Relaxed crystal structures

CoPd2Cl6 (P-31m), relaxed in r2SCAN+U:
{"group": "P-31m", "cell": {"a": 6.324, "c": 5.932}, "sites": [["Co", "1a", 0, 0, 0], ["Pd", "2c", "1/3", "2/3", 0], ["Cl", "6k", 0.3259, 0, 0.2288]]}

Co2PdCl6 (P-3m1), relaxed in r2SCAN+U:
{"group": "P-3m1", "cell": {"a": 3.61, "c": 18.029}, "sites": [["Pd", "1a", 0, 0, 0], ["Co", "2c", 0, 0, 0.3347], ["Cl", "2d", "1/3", "2/3", 0.0785], ["Cl", "2d", "1/3", "2/3", 0.7382], ["Cl", "2d", "1/3", "2/3", 0.4075]]}

Co2PtCl6 (P-3m1), relaxed in r2SCAN+U:
{"group": "P-3m1", "cell": {"a": 3.633, "c": 17.874}, "sites": [["Pt", "1a", 0, 0, 0], ["Co", "2c", 0, 0, 0.334], ["Cl", "2d", "1/3", "2/3", 0.0785], ["Cl", "2d", "1/3", "2/3", 0.7389], ["Cl", "2d", "1/3", "2/3", 0.407]]}

NiCo2Cl6 (P-3m1), relaxed in r2SCAN+U:
{"group": "P-3m1", "cell": {"a": 3.545, "c": 18.048}, "sites": [["Ni", "1a", 0, 0, 0], ["Co", "2c", 0, 0, 0.3327], ["Cl", "2d", "1/3", "2/3", 0.0724], ["Cl", "2d", "1/3", "2/3", 0.7416], ["Cl", "2d", "1/3", "2/3", 0.407]]}
